Relaxed structures: Fm-3m BaO(100) on I4/mmm Bi2O2Se(112)

7 cells of BaO(100) on 3 of Bi2O2Se(112), with [013] along [3-1-1]; the film is strained by +4.4% and −0.7% in the plane and −0.9% along its normal. The learned potential PET-MAD placed the film on the substrate, for up to three pairs of terminations. DFT then relaxed up to 6 Å on each side of the interface, with the rest of the substrate held and the rest of the film rigid, and the same atoms of each slab alone.

The interface (49 Ba, 54 Bi, 103 O and 27 Se atoms), relaxed in r2SCAN+rVV10:
233
Lattice="5.4935 6.7008 0 -10.987 6.7008 0 0 0 53.76" pbc="T T F"
Bi -8.242 7.505 7.055
Bi -2.749 7.505 7.055
Bi 2.745 7.505 7.055
Se -0.007 2.231 7.416
O -6.933 5.794 7.392
O -4.059 5.794 7.393
O -1.439 5.794 7.392
O 1.435 5.794 7.393
O 4.054 5.794 7.392
Se -5.501 8.931 7.416
Se -0.007 8.931 7.416
O -4.059 12.495 7.393
Bi -2.75 4.15 8.027
Bi 2.744 4.15 8.027
Bi -2.75 10.851 8.027
Bi -5.495 6.309 8.979
Bi -0.002 6.309 8.979
Bi -5.495 13.009 8.979
O -6.894 4.517 9.796
O -4.098 4.517 9.798
O -1.4 4.517 9.796
O 1.396 4.517 9.798
Se -8.241 7.884 9.78
Se -2.748 7.884 9.78
Se 2.746 7.884 9.78
O -6.894 11.218 9.796
O -4.098 11.218 9.798
Bi 0.001 2.854 10.482
Bi -5.492 9.555 10.482
Bi 0.001 9.555 10.482
Bi -8.24 5.119 11.577
Bi -2.747 5.119 11.577
Bi 2.747 5.119 11.577
Se 0 0.055 12.313
O -4.12 3.405 12.313
O -1.373 3.405 12.313
O 1.373 3.405 12.313
Se -5.493 6.756 12.313
Se 0 6.756 12.313
O -6.867 10.106 12.313
O -4.12 10.106 12.313
O -1.373 10.106 12.313
Bi -2.747 1.692 13.048
Bi -8.24 8.393 13.048
Bi -2.747 8.393 13.048
Bi -5.493 3.993 14.082
Bi 0 3.993 14.082
Bi -5.493 10.693 14.082
O -1.373 2.279 14.818
O 1.373 2.279 14.818
Se -8.24 5.63 14.818
Se -2.747 5.63 14.818
Se 2.747 5.63 14.818
O -6.867 8.98 14.818
O -4.12 8.98 14.818
O -1.373 8.98 14.818
O 1.373 8.98 14.818
Bi 0 0.566 15.554
Bi -5.493 7.267 15.554
Bi 0 7.267 15.554
Bi -2.747 2.867 16.588
Bi -8.24 9.568 16.588
Bi -2.747 9.568 16.588
O -1.373 1.153 17.323
Se -5.494 4.504 17.323
Se 0 4.504 17.323
O -9.614 7.854 17.323
O -6.867 7.854 17.323
O -4.12 7.854 17.323
O -1.373 7.854 17.323
O 1.373 7.854 17.323
Se -5.494 11.204 17.323
Bi -8.24 6.141 18.059
Bi -2.747 6.141 18.059
Bi 2.747 6.141 18.059
Bi 0 1.741 19.093
Bi -5.493 8.441 19.093
Bi 0 8.441 19.093
Se -2.747 3.378 19.829
Se 2.747 3.378 19.829
O -9.614 6.728 19.829
O -6.867 6.728 19.829
O -4.12 6.728 19.829
O -1.373 6.728 19.829
O 1.373 6.728 19.829
O 4.12 6.728 19.829
Se -2.747 10.079 19.829
Bi -5.493 5.015 20.565
Bi 0 5.015 20.565
Bi -5.493 11.716 20.565
Bi -8.24 7.316 21.599
Bi -2.747 7.316 21.599
Bi 2.747 7.316 21.599
Se 0 2.252 22.334
O -6.867 5.602 22.334
O -4.12 5.602 22.334
O -1.373 5.602 22.334
O 1.373 5.602 22.334
O 4.12 5.602 22.334
Se -5.493 8.953 22.334
Se 0 8.953 22.334
O -4.12 12.303 22.334
Bi -2.772 3.895 22.977
Bi 2.808 3.893 23.082
Bi -2.786 10.596 23.13
Bi 0.018 6.269 24.028
Bi -5.547 6.24 24.108
Bi -5.454 12.855 24.149
Se -2.758 7.773 24.71
O -4.112 4.47 24.816
O -1.39 4.525 24.779
O 1.38 4.539 24.824
Se -8.249 7.833 24.817
Se 2.763 7.856 24.811
O -6.874 4.443 24.92
O -6.895 11.21 24.877
O -4.075 11.181 24.928
Bi -0.041 2.86 25.483
Bi 0.069 9.468 25.685
Bi -5.552 9.361 26.044
Bi -2.781 5.045 26.434
Bi 2.758 5.08 26.518
Bi -2.72 11.527 26.667
Se -0.01 0.091 27.311
O -1.358 3.485 27.252
O 1.307 3.452 27.269
Se -5.569 6.703 27.277
Se 0.073 6.799 27.306
O -4.085 3.415 27.381
O -1.367 9.848 27.404
O -4.014 9.874 27.538
O -7.023 10.076 27.473
Bi -2.524 8.033 27.686
Bi -8.677 8.394 27.828
Bi -2.611 1.94 27.946
Ba 0.225 4.446 29.573
O 1.692 2.199 29.946
O -2.466 2.8 29.945
O -2.137 7.653 29.902
Ba 0.197 8.922 30.037
Ba -4.3 5.895 30.218
Ba -6.934 10.422 30.188
O 2.405 5.664 30.413
Ba -0.836 0.573 30.457
Ba -7.895 6.514 30.526
Ba -3.53 9.767 30.474
O -6.476 4.343 30.631
O -5.593 8.008 30.686
O -4.785 11.998 30.737
Ba -2.472 3.258 32.877
O -3.955 5.587 32.947
Ba 2.043 6.148 32.895
O 0.553 8.542 32.873
O -0.905 0.943 33.044
Ba 1.453 2.399 33.025
O -0.207 4.686 33.024
Ba -1.763 7.098 32.996
O -8.054 6.718 33.095
O -3.237 9.461 33.114
O -7.211 10.387 33.1
Ba -6.359 4.184 33.153
Ba -5.677 8.108 33.171
Ba -4.929 11.934 33.233
Ba -0.947 0.888 35.797
O 1.407 2.324 35.797
O -2.517 3.281 35.797
O -6.44 4.239 35.797
Ba -0.162 4.717 35.797
Ba -4.086 5.675 35.797
O 2.192 6.153 35.797
Ba -8.01 6.632 35.797
O -1.732 7.11 35.797
O -5.656 8.068 35.797
Ba 0.623 8.546 35.797
Ba -3.301 9.504 35.797
Ba -7.225 10.461 35.797
O -4.871 11.897 35.797
O -0.947 0.888 38.529
Ba 1.407 2.324 38.529
Ba -2.517 3.281 38.529
Ba -6.44 4.239 38.529
O -0.162 4.717 38.529
O -4.086 5.675 38.529
Ba 2.192 6.153 38.529
O -8.01 6.632 38.529
Ba -1.732 7.11 38.529
Ba -5.656 8.068 38.529
O 0.623 8.546 38.529
O -3.301 9.504 38.529
O -7.225 10.461 38.529
Ba -4.871 11.897 38.529
Ba -0.947 0.888 41.262
O 1.407 2.324 41.262
O -2.517 3.281 41.262
O -6.44 4.239 41.262
Ba -0.162 4.717 41.262
Ba -4.086 5.675 41.262
O 2.192 6.153 41.262
Ba -8.01 6.632 41.262
O -1.732 7.11 41.262
O -5.656 8.068 41.262
Ba 0.623 8.546 41.262
Ba -3.301 9.504 41.262
Ba -7.225 10.461 41.262
O -4.871 11.897 41.262
Ba 1.409 2.328 44.012
Ba -2.515 3.285 44.012
Ba -6.439 4.243 44.012
Ba 2.194 6.157 44.012
Ba -1.73 7.115 44.012
Ba -5.654 8.072 44.012
Ba -4.869 11.901 44.012
O -0.955 0.895 44.07
O -0.17 4.724 44.07
O -4.094 5.681 44.07
O -8.018 6.638 44.07
O 0.615 8.553 44.07
O -3.309 9.51 44.07
O -7.233 10.467 44.07
O 1.407 2.314 46.575
O -2.517 3.271 46.575
O -6.441 4.229 46.575
O 2.192 6.143 46.575
O -1.732 7.1 46.575
O -5.656 8.058 46.575
O -4.871 11.887 46.575
Ba -0.949 0.889 46.7
Ba -0.164 4.718 46.7
Ba -4.088 5.676 46.7
Ba -8.012 6.633 46.7
Ba 0.621 8.547 46.7
Ba -3.303 9.505 46.7
Ba -7.227 10.462 46.7

The strained slab of Fm-3m BaO(100) alone (49 Ba and 49 O atoms), relaxed in r2SCAN+rVV10:
98
Lattice="5.4935 6.7008 0 -10.987 6.7008 0 0 0 30.24" pbc="T T F"
Ba -0.972 0.918 6.967
Ba -0.188 4.749 6.966
Ba -4.112 5.707 6.966
Ba -8.036 6.662 6.966
Ba 0.597 8.578 6.965
Ba -3.328 9.536 6.966
Ba -7.252 10.491 6.966
O 1.526 2.168 7.09
O -2.399 3.127 7.09
O -6.323 4.086 7.091
O 2.309 5.998 7.09
O -1.614 6.957 7.09
O -5.537 7.914 7.091
O -4.754 11.743 7.091
O -0.939 0.877 9.583
Ba -2.529 3.304 9.65
O -0.153 4.707 9.583
O -4.078 5.664 9.583
O -8.002 6.621 9.584
O 0.631 8.536 9.583
O -3.294 9.493 9.583
O -7.217 10.45 9.583
Ba 1.395 2.348 9.651
Ba -6.452 4.262 9.651
Ba 2.179 6.177 9.651
Ba -1.744 7.134 9.65
Ba -5.668 8.091 9.651
Ba -4.884 11.92 9.651
Ba -0.941 0.885 12.394
O 1.413 2.321 12.394
O -2.511 3.278 12.394
O -6.435 4.235 12.394
Ba -0.157 4.714 12.394
Ba -4.081 5.671 12.394
O 2.198 6.15 12.394
Ba -8.005 6.629 12.394
O -1.726 7.107 12.394
O -5.65 8.064 12.394
Ba 0.628 8.543 12.394
Ba -3.296 9.5 12.394
Ba -7.22 10.458 12.394
O -4.865 11.893 12.394
O -0.941 0.885 15.126
Ba 1.413 2.321 15.126
Ba -2.511 3.278 15.126
Ba -6.435 4.235 15.126
O -0.157 4.714 15.126
O -4.081 5.671 15.126
Ba 2.198 6.15 15.126
O -8.005 6.629 15.126
Ba -1.726 7.107 15.126
Ba -5.65 8.064 15.126
O 0.628 8.543 15.126
O -3.296 9.5 15.126
O -7.22 10.458 15.126
Ba -4.865 11.893 15.126
Ba -0.941 0.885 17.859
O 1.413 2.321 17.859
O -2.511 3.278 17.859
O -6.435 4.235 17.859
Ba -0.157 4.714 17.859
Ba -4.081 5.671 17.859
O 2.198 6.15 17.859
Ba -8.005 6.629 17.859
O -1.726 7.107 17.859
O -5.65 8.064 17.859
Ba 0.628 8.543 17.859
Ba -3.296 9.5 17.859
Ba -7.22 10.458 17.859
O -4.865 11.893 17.859
Ba 1.415 2.325 20.609
Ba -2.509 3.282 20.609
Ba -6.433 4.239 20.609
Ba 2.199 6.154 20.609
Ba -1.724 7.111 20.609
Ba -5.648 8.069 20.609
Ba -4.864 11.898 20.609
O -0.949 0.891 20.667
O -0.164 4.721 20.667
O -4.088 5.678 20.667
O -8.012 6.635 20.667
O 0.621 8.55 20.667
O -3.303 9.507 20.667
O -7.227 10.464 20.667
O 1.413 2.311 23.173
O -2.511 3.268 23.173
O -6.435 4.225 23.173
O 2.197 6.14 23.173
O -1.727 7.097 23.173
O -5.651 8.055 23.173
O -4.866 11.883 23.173
Ba -0.944 0.886 23.297
Ba -0.159 4.715 23.297
Ba -4.083 5.672 23.297
Ba -8.007 6.63 23.297
Ba 0.626 8.544 23.297
Ba -3.298 9.501 23.297
Ba -7.222 10.459 23.297
